Relaxed point defects in GeSi (R-3m)

Each is one defect in a periodic cell, named by the atoms that it adds and removes. Nearby atoms may have rearranged, and its site needn't be the most stable one. Unless it was free, the lattice is the bulk crystal's, which may come from another functional.

One interstitial Si atom (Ge28Si29, charge +2), relaxed in r2SCAN:
57
Lattice="-9.8158 3.4003 0 -1.9632 10.2009 0 -1.9632 -1.1334 -12.8295" pbc="T T T"
Ge -7.859 2.275 -11.607
Ge -3.922 2.277 -11.606
Ge -9.817 5.678 -11.606
Ge -11.771 9.071 -11.611
Ge -7.848 9.083 -11.605
Ge -3.929 9.084 -11.614
Ge -5.881 5.672 -11.453
Ge -3.909 0.011 -10.768
Ge -9.804 3.414 -10.774
Ge -11.765 6.814 -10.771
Ge -3.875 6.831 -10.755
Ge -9.802 10.214 -10.766
Ge -5.878 3.373 -10.742
Ge -7.863 6.829 -10.746
Si -9.808 3.411 -8.375
Si -11.77 6.813 -8.367
Si -3.912 6.813 -8.359
Si -9.802 10.209 -8.363
Si -5.879 10.218 -8.366
Si -5.888 3.399 -8.346
Si -7.848 6.811 -8.345
Si -5.872 1.138 -7.614
Si -1.941 1.151 -7.64
Si -7.84 4.542 -7.623
Si -3.914 4.546 -7.637
Si -9.805 7.95 -7.628
Si -5.865 7.95 -7.639
Si -11.761 11.348 -7.628
Si -1.933 1.231 -5.291
Si -7.897 4.485 -5.267
Si -3.928 4.504 -5.279
Si -9.747 7.917 -5.276
Si -5.88 7.958 -5.284
Si -7.83 11.332 -5.265
Si -11.735 11.354 -5.267
Si -7.813 2.261 -4.49
Si -3.923 2.267 -4.493
Si -5.922 5.644 -4.52
Si -1.888 5.634 -4.521
Si -9.792 5.688 -4.487
Si -7.814 9.086 -4.501
Si -3.891 9.165 -4.54
Si -3.909 6.838 -3.591
Ge -3.919 2.263 -2.099
Ge -9.819 5.686 -2.092
Ge -1.919 5.651 -2.06
Ge -7.863 9.074 -2.109
Ge -3.927 9.131 -2.06
Ge -9.804 12.484 -2.096
Ge -5.938 5.648 -2.049
Ge -9.767 3.427 -1.224
Ge -5.857 3.376 -1.216
Ge -1.959 3.379 -1.217
Ge -7.866 6.836 -1.214
Ge -9.783 10.235 -1.22
Ge -5.918 10.215 -1.22
Ge -3.914 6.811 -1.074

One interstitial Si atom (Ge28Si29, charge -2), loosely relaxed in r2SCAN:
57
Lattice="-9.8158 3.4003 0 -1.9632 10.2009 0 -1.9632 -1.1334 -12.8295" pbc="T T T"
Ge -9.836 5.73 -11.673
Ge -7.882 2.297 -11.581
Ge -3.948 2.259 -11.553
Ge -5.908 5.689 -11.601
Ge -11.799 9.107 -11.634
Ge -7.854 9.077 -11.609
Ge -3.946 9.094 -11.605
Ge -9.835 3.495 -10.789
Ge -11.789 6.857 -10.775
Ge -9.816 10.214 -10.761
Ge -3.923 0.003 -10.7
Ge -5.9 3.421 -10.728
Ge -7.868 6.81 -10.735
Ge -3.923 6.831 -10.737
Si -9.902 3.882 -8.439
Si -11.901 7.048 -8.388
Si -9.717 10.096 -8.369
Si -5.953 3.328 -8.324
Si -7.883 6.751 -8.332
Si -4.036 6.791 -8.342
Si -5.789 10.225 -8.311
Si -5.863 1.102 -7.622
Si -2.039 1.491 -7.645
Si -7.84 4.542 -7.581
Si -4.081 4.569 -7.595
Si -9.819 7.885 -7.604
Si -5.97 7.96 -7.649
Si -3.261 9.012 -7.529
Si -11.709 10.538 -7.333
Si -1.968 1.241 -5.304
Si -5.918 7.924 -5.303
Si -7.84 11.323 -5.26
Si -7.864 4.514 -5.23
Si -3.953 4.539 -5.226
Si -9.814 7.925 -5.228
Si -3.835 9.083 -5.094
Si -11.695 11.156 -5.12
Si -7.825 2.247 -4.494
Si -3.94 2.283 -4.473
Si -9.807 5.669 -4.475
Si -5.897 5.681 -4.483
Si -7.84 9.075 -4.502
Si -1.967 5.558 -4.353
Ge -3.937 9.05 -2.347
Ge -3.964 2.236 -2.055
Ge -9.843 5.642 -2.065
Ge -5.894 5.675 -2.072
Ge -7.86 9.101 -2.101
Ge -9.847 12.47 -2.086
Ge -2.005 5.589 -1.98
Ge -7.868 6.829 -1.277
Ge -1.98 3.344 -1.157
Ge -9.875 3.357 -1.241
Ge -5.909 3.4 -1.205
Ge -3.927 6.858 -1.229
Ge -9.829 10.2 -1.243
Ge -5.825 10.153 -1.241

One interstitial Si atom (Ge28Si29, charge +1, atomic moments summing to 0.3 μB), loosely relaxed in r2SCAN:
57
Lattice="-9.8158 3.4003 0 -1.9632 10.2009 0 -1.9632 -1.1334 -12.8295" pbc="T T T"
Ge -7.851 2.273 -11.609
Ge -3.921 2.268 -11.598
Ge -9.814 5.679 -11.607
Ge -11.766 9.077 -11.608
Ge -7.842 9.073 -11.602
Ge -3.927 9.073 -11.614
Ge -5.88 5.661 -11.495
Ge -3.904 0.006 -10.754
Ge -9.802 3.41 -10.773
Ge -11.763 6.817 -10.766
Ge -9.794 10.211 -10.753
Ge -5.873 3.375 -10.731
Ge -7.848 6.815 -10.738
Ge -3.885 6.819 -10.745
Si -9.809 3.416 -8.37
Si -11.77 6.823 -8.362
Si -5.889 3.397 -8.334
Si -7.851 6.809 -8.335
Si -3.913 6.815 -8.346
Si -9.801 10.213 -8.347
Si -5.877 10.216 -8.349
Si -5.871 1.141 -7.597
Si -1.942 1.164 -7.635
Si -7.847 4.541 -7.616
Si -3.918 4.55 -7.621
Si -5.872 7.948 -7.622
Si -9.804 7.953 -7.613
Si -11.764 11.356 -7.612
Si -1.932 1.272 -5.288
Si -7.913 4.46 -5.263
Si -3.935 4.52 -5.263
Si -9.744 7.926 -5.261
Si -5.867 7.957 -5.273
Si -7.829 11.337 -5.248
Si -11.763 11.351 -5.25
Si -3.924 9.226 -4.568
Si -7.831 2.251 -4.485
Si -3.937 2.282 -4.486
Si -5.966 5.64 -4.548
Si -1.902 5.629 -4.507
Si -9.785 5.699 -4.486
Si -7.808 9.088 -4.511
Si -3.938 6.885 -3.725
Ge -3.912 2.259 -2.088
Ge -1.914 5.643 -2.066
Ge -9.812 5.671 -2.087
Ge -5.922 5.656 -2.079
Ge -7.849 9.066 -2.112
Ge -3.918 9.108 -2.085
Ge -9.794 12.469 -2.09
Ge -9.766 3.408 -1.232
Ge -5.854 3.388 -1.226
Ge -1.947 3.377 -1.21
Ge -7.855 6.823 -1.22
Ge -9.773 10.217 -1.22
Ge -5.901 10.203 -1.224
Ge -3.896 6.795 -1.125

One interstitial Si atom (Ge28Si29, charge -1, atomic moments summing to 0.4 μB), loosely relaxed in r2SCAN:
57
Lattice="-9.8158 3.4003 0 -1.9632 10.2009 0 -1.9632 -1.1334 -12.8295" pbc="T T T"
Ge -7.886 2.293 -11.609
Ge -3.95 2.27 -11.587
Ge -9.836 5.712 -11.649
Ge -5.903 5.694 -11.614
Ge -11.798 9.095 -11.647
Ge -7.855 9.071 -11.632
Ge -3.95 9.091 -11.611
Ge -5.904 3.42 -10.76
Ge -9.833 3.463 -10.779
Ge -11.791 6.845 -10.78
Ge -9.813 10.212 -10.798
Ge -3.934 0.015 -10.737
Ge -7.857 6.813 -10.749
Ge -3.914 6.828 -10.747
Si -5.963 3.344 -8.359
Si -9.872 3.824 -8.414
Si -11.875 6.999 -8.389
Si -9.709 10.094 -8.406
Si -4.034 6.741 -8.34
Si -7.819 6.803 -8.344
Si -5.855 10.27 -8.342
Si -2.037 1.415 -7.655
Si -5.896 1.126 -7.621
Si -4.065 4.527 -7.606
Si -7.825 4.586 -7.602
Si -9.789 7.882 -7.629
Si -5.878 8.018 -7.615
Si -11.716 10.4 -7.344
Si -3.107 8.994 -7.245
Si -1.984 1.215 -5.293
Si -7.87 4.532 -5.252
Si -9.825 7.929 -5.257
Si -5.917 7.94 -5.265
Si -7.857 11.33 -5.262
Si -3.968 4.54 -5.242
Si -11.744 11.214 -5.151
Si -3.895 9.102 -4.729
Si -7.847 2.261 -4.531
Si -3.95 2.288 -4.485
Si -9.818 5.677 -4.497
Si -5.911 5.684 -4.49
Si -7.866 9.075 -4.507
Si -1.977 5.589 -4.421
Ge -3.943 9.065 -2.212
Ge -3.964 2.259 -2.073
Ge -9.841 5.657 -2.086
Ge -5.909 5.679 -2.084
Ge -7.875 9.09 -2.107
Ge -9.852 12.466 -2.117
Ge -1.999 5.602 -2.036
Ge -7.868 6.827 -1.262
Ge -9.838 10.203 -1.259
Ge -5.87 10.182 -1.254
Ge -9.844 3.384 -1.246
Ge -5.919 3.406 -1.233
Ge -1.977 3.36 -1.19
Ge -3.926 6.826 -1.241
